Relaxed structures: P4/ncc Sr3SiO5(100) on Fm-3m Tl2PtCl6(100)

2 cells of Sr3SiO5(100) on 3 of Tl2PtCl6(100), with [010] along [011]; the film is strained by −0.7% and −4.7% in the plane and +2.4% along its normal. The learned potential PET-MAD placed the film on the substrate, for up to three pairs of terminations. DFT then relaxed up to 6 Å on each side of the interface, with the rest of the substrate held and the rest of the film rigid, and the same atoms of each slab alone.

The interface (72 Cl, 120 O, 12 Pt, 24 Si, 72 Sr and 24 Tl atoms), relaxed in r2SCAN+rVV10:
324
Lattice="6.8572 0 0 0 20.5717 0 0 0 56" pbc="T T F"
Cl 3.421 3.421 7.545
Cl 3.421 10.279 7.545
Cl 3.421 17.136 7.545
Tl 3.414 -0.001 7.872
Tl 3.414 6.856 7.872
Tl 3.414 13.713 7.872
Cl 1.784 1.765 9.907
Cl 5.074 1.772 9.894
Pt 3.425 3.422 9.882
Cl 1.772 5.069 9.902
Cl 5.062 5.084 9.898
Cl 1.784 8.622 9.907
Cl 5.074 8.629 9.894
Pt 3.425 10.28 9.882
Cl 1.772 11.927 9.902
Cl 5.062 11.941 9.898
Cl 1.784 15.479 9.907
Cl 5.074 15.486 9.894
Pt 3.425 17.137 9.882
Cl 1.772 18.784 9.902
Cl 5.062 18.799 9.898
Cl 3.431 3.424 12.222
Cl 3.431 10.281 12.222
Cl 3.431 17.138 12.222
Tl 0.006 3.426 12.327
Tl 0.006 10.283 12.327
Tl 0.006 17.141 12.327
Tl 3.431 6.852 12.394
Tl 3.431 13.71 12.394
Tl 3.431 20.567 12.394
Cl 6.855 -0.001 12.471
Cl 6.855 6.856 12.471
Cl 6.855 13.713 12.471
Pt 0 0 14.807
Cl 1.646 1.646 14.807
Cl 5.212 1.646 14.807
Cl 1.646 5.212 14.807
Cl 5.212 5.212 14.807
Pt 0 6.857 14.807
Cl 1.646 8.503 14.807
Cl 5.212 8.503 14.807
Cl 1.646 12.069 14.807
Cl 5.212 12.069 14.807
Pt 0 13.714 14.807
Cl 1.646 15.36 14.807
Cl 5.212 15.36 14.807
Cl 1.646 18.926 14.807
Cl 5.212 18.926 14.807
Cl 0 0 17.134
Cl 0 6.857 17.134
Cl 0 13.714 17.134
Tl 3.429 0 17.232
Tl 0 3.429 17.232
Tl 3.429 6.857 17.232
Tl 0 10.286 17.232
Tl 3.429 13.714 17.232
Tl 0 17.143 17.232
Cl 3.429 3.429 17.329
Cl 3.429 10.286 17.329
Cl 3.429 17.143 17.329
Cl 1.783 1.783 19.656
Cl 5.074 1.783 19.656
Pt 3.429 3.429 19.656
Cl 1.783 5.074 19.656
Cl 5.074 5.074 19.656
Cl 1.783 8.64 19.656
Cl 5.074 8.64 19.656
Pt 3.429 10.286 19.656
Cl 1.783 11.931 19.656
Cl 5.074 11.931 19.656
Cl 1.783 15.498 19.656
Cl 5.074 15.498 19.656
Pt 3.429 17.143 19.656
Cl 1.783 18.789 19.656
Cl 5.074 18.789 19.656
Tl 3.381 20.494 21.915
Cl 3.49 3.447 21.977
Tl 3.388 6.857 22.04
Cl 3.445 10.331 21.992
Cl 3.452 17.09 21.996
Tl 6.852 3.494 22.079
Cl 6.636 6.897 22.148
Tl 6.853 10.609 22.087
Tl 3.48 13.694 22.116
Tl 6.846 16.748 22.093
Cl 6.664 13.727 22.203
Cl 6.563 0.136 22.345
Cl 2.005 1.586 24.131
Cl 1.624 5.219 24.232
Cl 1.624 18.874 24.239
Cl 1.67 8.477 24.318
Pt 0.001 6.841 24.458
Pt 0.255 0.154 24.583
Cl 5.194 5.223 24.661
Cl 5.17 8.484 24.655
Cl 1.606 12.183 24.916
Cl 5.753 2.018 24.958
Cl 1.582 15.404 24.987
Cl 5.213 19.365 25.001
Pt 6.79 13.78 25.137
Cl 5.125 12.15 25.196
Cl 5.114 15.394 25.262
Tl 6.714 10.005 26.656
Cl 1.047 0.157 26.783
Cl 0.32 6.836 26.754
Tl 6.634 17.632 26.852
Sr 3.191 13.779 26.952
Tl 1.948 3.546 27.252
Cl 0.254 13.612 27.814
Sr 5.458 2.988 27.881
Sr 2.773 8.166 27.966
Sr 2.786 18.607 28.049
O 3.169 12.11 28.639
O 2.855 15.576 28.633
O 4.909 17.327 28.563
O 5.489 0.494 28.709
O 3.266 1.984 28.729
O 2.666 5.535 28.696
O 4.873 7.067 28.716
O 5.477 10.51 28.692
O 0.525 3.182 29.289
Si 4.184 11.123 29.446
O 0.872 18.517 29.447
Si 4.169 0.894 29.54
Si 4.021 5.951 29.506
O 0.916 8.309 29.482
Si 4.088 16.242 29.475
Sr 0.876 0.743 29.632
Sr 0.393 5.918 29.599
O 0.645 13.482 29.585
Sr 0.906 10.938 29.652
Sr 0.567 16.099 29.689
O 4.936 4.623 29.796
O 3.264 9.83 29.908
O 3.256 20.153 29.881
O 5.053 15.128 30.135
Sr 5.401 8.572 30.646
Sr 5.436 18.859 30.63
Sr 2.958 13.691 30.739
O 3.447 17.136 30.68
Sr 2.836 3.47 30.76
O 4.695 11.9 30.79
O 4.636 1.629 30.909
O 3.554 6.643 30.903
Sr 6.148 3.364 31.648
Sr 2.082 8.458 31.658
Sr 6.164 13.618 31.71
Sr 2.044 18.803 31.669
O 1.327 4.915 31.911
O 6.847 10.068 31.927
O 1.421 15.202 31.944
O 6.833 20.354 31.927
O 1.713 1.727 32.142
O 1.724 12.021 32.15
O 6.521 17.162 32.148
O 6.487 6.878 32.165
Si 0.671 0.796 32.981
O 4.099 3.643 33.028
Si 0.685 5.944 32.979
O 4.134 8.768 33.04
Si 0.681 11.079 32.982
O 4.109 13.909 33.029
Si 0.702 16.223 32.984
Sr 4.144 16.367 32.999
O 4.136 19.035 33.002
Sr 4.085 0.896 33.122
Sr 4.162 6.074 33.14
Sr 4.092 11.176 33.075
O 6.473 1.777 33.742
O 1.754 6.923 33.741
O 6.473 12.063 33.742
O 1.754 17.209 33.741
O 6.802 5.004 34.074
O 1.43 10.149 34.075
O 6.802 15.29 34.074
O 1.43 20.434 34.075
Sr 1.947 3.38 34.296
Sr 6.283 8.523 34.294
Sr 1.947 13.666 34.296
Sr 6.283 18.809 34.294
Sr 5.376 3.388 35.218
Sr 2.854 8.53 35.218
Sr 5.376 13.674 35.218
Sr 2.854 18.816 35.218
O 3.374 1.766 35.439
O 4.859 6.908 35.441
O 3.374 12.052 35.439
O 4.859 17.193 35.441
O 3.045 4.994 35.768
O 5.184 10.134 35.77
O 3.045 15.28 35.768
O 5.184 20.42 35.77
Sr 0.686 0.732 36.523
Si 4.114 0.812 36.522
O 0.686 3.146 36.524
Sr 0.686 5.875 36.524
Si 4.114 5.955 36.523
O 0.686 8.289 36.524
Sr 0.686 11.018 36.523
Si 4.114 11.097 36.522
O 0.686 13.432 36.524
Sr 0.686 16.161 36.524
Si 4.114 16.24 36.523
O 0.686 18.574 36.524
O 5.182 4.99 37.275
O 3.045 10.135 37.275
O 5.182 15.275 37.275
O 3.045 20.421 37.275
O 4.859 1.764 37.606
O 3.372 6.909 37.606
O 4.859 12.05 37.606
O 3.372 17.195 37.606
Sr 2.854 3.389 37.827
Sr 5.376 8.532 37.827
Sr 2.854 13.675 37.827
Sr 5.376 18.818 37.827
Sr 6.284 3.382 38.752
Sr 1.947 8.525 38.751
Sr 6.284 13.668 38.752
Sr 1.947 18.811 38.751
O 1.431 5.006 38.972
O 6.801 10.147 38.975
O 1.431 15.292 38.972
O 6.801 20.433 38.975
O 1.754 1.779 39.304
O 6.471 6.918 39.305
O 1.754 12.065 39.304
O 6.471 17.204 39.305
Si 0.687 0.815 40.057
Sr 4.116 0.895 40.056
O 4.116 3.623 40.056
Si 0.686 5.958 40.055
Sr 4.114 6.038 40.054
O 4.115 8.766 40.055
Si 0.687 11.101 40.057
Sr 4.116 11.181 40.056
O 4.116 13.909 40.056
Si 0.686 16.244 40.055
Sr 4.114 16.324 40.054
O 4.115 19.052 40.055
O 6.473 1.777 40.807
O 1.754 6.923 40.806
O 6.473 12.063 40.807
O 1.754 17.209 40.806
O 6.802 5.004 41.139
O 1.43 10.149 41.141
O 6.802 15.29 41.139
O 1.43 20.434 41.141
Sr 1.947 3.38 41.361
Sr 6.283 8.523 41.36
Sr 1.947 13.666 41.361
Sr 6.283 18.809 41.36
Sr 5.376 3.388 42.284
Sr 2.854 8.53 42.284
Sr 5.376 13.674 42.284
Sr 2.854 18.816 42.284
O 3.374 1.766 42.505
O 4.859 6.908 42.507
O 3.374 12.052 42.505
O 4.859 17.193 42.507
O 3.045 4.994 42.833
O 5.184 10.134 42.836
O 3.045 15.28 42.833
O 5.184 20.42 42.836
Sr 0.705 0.716 43.506
O 0.656 3.13 43.528
Sr 0.667 5.86 43.502
O 0.715 8.274 43.527
Sr 0.705 11.002 43.506
O 0.656 13.416 43.528
Sr 0.667 16.146 43.502
O 0.715 18.56 43.527
Si 4.124 0.829 43.596
Si 4.105 5.972 43.597
Si 4.124 11.115 43.596
Si 4.105 16.258 43.597
O 5.164 5.05 44.419
O 3.062 10.195 44.418
O 5.164 15.336 44.419
O 3.062 20.481 44.418
O 4.818 1.825 44.663
O 3.413 6.97 44.664
O 4.818 12.111 44.663
O 3.413 17.256 44.664
Sr 2.713 3.4 44.872
Sr 5.52 8.541 44.872
Sr 2.713 13.686 44.872
Sr 5.52 18.827 44.872
O 1.212 5.101 45.768
O 0.161 10.239 45.774
O 1.212 15.387 45.768
O 0.161 20.525 45.774
Sr 6.168 3.378 45.923
Sr 2.064 8.521 45.926
Sr 6.168 13.664 45.923
Sr 2.064 18.807 45.926
O 1.406 2.154 46.651
O 6.824 7.295 46.658
O 1.406 12.44 46.651
O 6.824 17.581 46.658
Sr 3.897 0.898 46.98
Sr 4.336 6.037 46.982
Sr 3.897 11.183 46.98
Sr 4.336 16.323 46.982
Si 0.62 0.8 47.088
O 3.857 3.587 47.093
Si 0.756 5.941 47.087
O 4.374 8.733 47.091
Si 0.62 11.086 47.088
O 3.857 13.873 47.093
Si 0.756 16.226 47.087
O 4.374 19.019 47.091
O 6.591 4.98 47.908
O 1.644 10.131 47.91
O 6.591 15.266 47.908
O 1.644 20.417 47.91
O 6.134 1.09 47.961
O 2.1 6.226 47.96
O 6.134 11.376 47.961
O 2.1 16.512 47.96
Sr 1.987 3.716 48.41
Sr 6.243 8.864 48.407
Sr 1.987 14.002 48.41
Sr 6.243 19.15 48.407

The strained slab of P4/ncc Sr3SiO5(100) alone (120 O, 24 Si and 72 Sr atoms), relaxed in r2SCAN+rVV10:
216
Lattice="6.8572 0 0 0 20.5717 0 0 0 33.6" pbc="T T F"
Sr 5.438 3.058 6.701
Sr 2.818 8.199 6.703
Sr 5.438 13.341 6.702
Sr 2.816 18.484 6.701
O 5.54 0.552 7.104
O 2.718 5.693 7.102
O 5.539 10.835 7.107
O 2.717 15.979 7.103
O 3.171 1.801 7.16
O 5.087 6.939 7.158
O 3.171 12.084 7.159
O 5.086 17.226 7.157
Si 4.195 0.839 7.979
O 0.451 3.185 8.01
Si 4.062 5.981 7.978
O 0.947 8.327 8.01
Si 4.194 11.124 7.981
O 0.451 13.47 8.011
Si 4.062 16.267 7.978
O 0.946 18.613 8.01
Sr 0.917 0.747 8.123
Sr 0.483 5.886 8.122
Sr 0.917 11.031 8.124
Sr 0.482 16.173 8.122
O 4.848 4.628 8.427
O 3.406 9.772 8.428
O 4.848 14.914 8.426
O 3.407 20.058 8.424
Sr 2.754 3.406 9.16
Sr 5.503 8.549 9.155
Sr 2.753 13.692 9.159
Sr 5.502 18.835 9.156
O 4.661 1.678 9.297
O 3.594 6.824 9.293
O 4.66 11.966 9.297
O 3.594 17.109 9.293
Sr 6.15 3.38 10.217
Sr 2.105 8.522 10.216
Sr 6.149 13.666 10.217
Sr 2.105 18.808 10.215
O 1.406 4.953 10.428
O 6.85 10.093 10.429
O 1.406 15.239 10.428
O 6.85 20.378 10.429
O 1.752 1.722 10.665
O 6.498 6.863 10.664
O 1.752 12.008 10.665
O 6.498 17.148 10.664
Si 0.689 0.806 11.492
O 4.097 3.643 11.549
Si 0.706 5.95 11.491
Si 0.689 11.092 11.493
O 4.097 13.929 11.55
Si 0.706 16.236 11.491
Sr 4.11 0.931 11.585
Sr 4.142 6.075 11.583
O 4.155 8.785 11.551
Sr 4.11 11.217 11.585
Sr 4.142 16.36 11.583
O 4.155 19.071 11.55
O 1.765 6.933 12.25
O 1.765 17.219 12.25
O 6.484 1.787 12.251
O 6.484 12.073 12.251
O 6.813 5.014 12.583
O 1.441 10.159 12.585
O 6.813 15.3 12.583
O 1.441 20.445 12.585
Sr 1.958 3.39 12.805
Sr 6.294 8.533 12.804
Sr 1.958 13.676 12.805
Sr 6.294 18.819 12.804
Sr 5.387 3.398 13.727
Sr 2.865 8.54 13.727
Sr 5.387 13.684 13.727
Sr 2.865 18.826 13.727
O 3.385 1.776 13.948
O 3.385 12.062 13.948
O 4.87 6.918 13.95
O 4.87 17.203 13.95
O 3.056 5.004 14.277
O 5.195 10.144 14.279
O 3.056 15.29 14.277
O 5.195 20.43 14.279
Sr 0.697 0.742 15.032
Si 4.125 0.822 15.031
O 0.698 3.156 15.033
Sr 0.697 5.885 15.033
Si 4.125 5.964 15.033
O 0.697 8.299 15.033
Sr 0.697 11.028 15.032
Si 4.125 11.107 15.031
O 0.698 13.442 15.033
Sr 0.697 16.171 15.033
Si 4.125 16.25 15.033
O 0.697 18.584 15.033
O 5.193 5 15.784
O 3.056 10.145 15.784
O 5.193 15.285 15.784
O 3.056 20.431 15.784
O 4.87 1.774 16.115
O 3.383 6.919 16.115
O 4.87 12.059 16.115
O 3.383 17.205 16.115
Sr 2.865 3.399 16.337
Sr 5.387 8.542 16.336
Sr 2.865 13.684 16.337
Sr 5.387 18.828 16.336
Sr 6.295 3.392 17.261
Sr 1.958 8.535 17.26
Sr 6.295 13.678 17.261
Sr 1.958 18.821 17.26
O 1.442 5.016 17.481
O 6.812 10.157 17.484
O 1.442 15.302 17.481
O 6.812 20.443 17.484
O 1.765 1.789 17.814
O 6.482 6.928 17.814
O 1.765 12.075 17.814
O 6.482 17.214 17.814
Si 0.698 0.825 18.566
Sr 4.127 0.905 18.565
O 4.127 3.633 18.565
Si 0.698 5.968 18.564
Sr 4.125 6.048 18.564
O 4.126 8.776 18.565
Si 0.698 11.111 18.566
Sr 4.127 11.191 18.565
O 4.127 13.919 18.565
Si 0.698 16.254 18.564
Sr 4.125 16.334 18.564
O 4.126 19.062 18.565
O 6.484 1.787 19.316
O 1.765 6.933 19.316
O 6.484 12.073 19.316
O 1.765 17.219 19.316
O 6.813 5.014 19.648
O 6.813 15.3 19.648
O 1.441 10.159 19.65
O 1.441 20.445 19.65
Sr 1.958 3.39 19.87
Sr 6.294 8.533 19.869
Sr 1.958 13.676 19.87
Sr 6.294 18.819 19.869
Sr 5.387 3.398 20.793
Sr 2.865 8.54 20.793
Sr 5.387 13.684 20.793
Sr 2.865 18.826 20.793
O 3.385 1.776 21.014
O 4.87 6.918 21.016
O 3.385 12.062 21.014
O 4.87 17.203 21.016
O 3.056 5.004 21.343
O 5.195 10.144 21.345
O 3.056 15.29 21.343
O 5.195 20.43 21.345
Sr 0.716 0.726 22.015
O 0.667 3.14 22.037
Sr 0.678 5.87 22.012
O 0.726 8.284 22.036
Sr 0.716 11.012 22.015
O 0.667 13.426 22.037
Sr 0.678 16.156 22.012
O 0.726 18.57 22.036
Si 4.135 0.839 22.105
Si 4.116 5.982 22.106
Si 4.135 11.125 22.105
Si 4.116 16.268 22.106
O 5.175 5.06 22.928
O 3.073 10.205 22.927
O 5.175 15.346 22.928
O 3.073 20.491 22.927
O 4.829 1.835 23.173
O 3.424 6.98 23.174
O 4.829 12.121 23.173
O 3.424 17.266 23.174
Sr 2.724 3.41 23.382
Sr 5.531 8.551 23.381
Sr 2.724 13.696 23.382
Sr 5.531 18.837 23.381
O 1.223 5.111 24.278
O 0.172 10.249 24.283
O 1.223 15.397 24.278
O 0.172 20.535 24.283
Sr 6.179 3.388 24.433
Sr 2.075 8.531 24.436
Sr 6.179 13.674 24.433
Sr 2.075 18.817 24.436
O 1.417 2.164 25.16
O 6.835 7.305 25.167
O 1.417 12.45 25.16
O 6.835 17.591 25.167
Sr 3.908 0.908 25.489
Sr 4.347 6.047 25.491
Sr 3.908 11.193 25.489
Sr 4.347 16.333 25.491
Si 0.631 0.81 25.597
O 3.868 3.597 25.602
Si 0.767 5.95 25.597
O 4.385 8.743 25.601
Si 0.631 11.096 25.597
O 3.868 13.883 25.602
Si 0.767 16.236 25.597
O 4.385 19.029 25.601
O 6.602 4.99 26.417
O 1.655 10.141 26.419
O 6.602 15.276 26.417
O 1.655 20.427 26.419
O 6.144 1.1 26.47
O 2.111 6.236 26.469
O 6.144 11.386 26.47
O 2.111 16.522 26.469
Sr 1.998 3.726 26.92
Sr 6.254 8.874 26.916
Sr 1.998 14.012 26.92
Sr 6.254 19.16 26.916
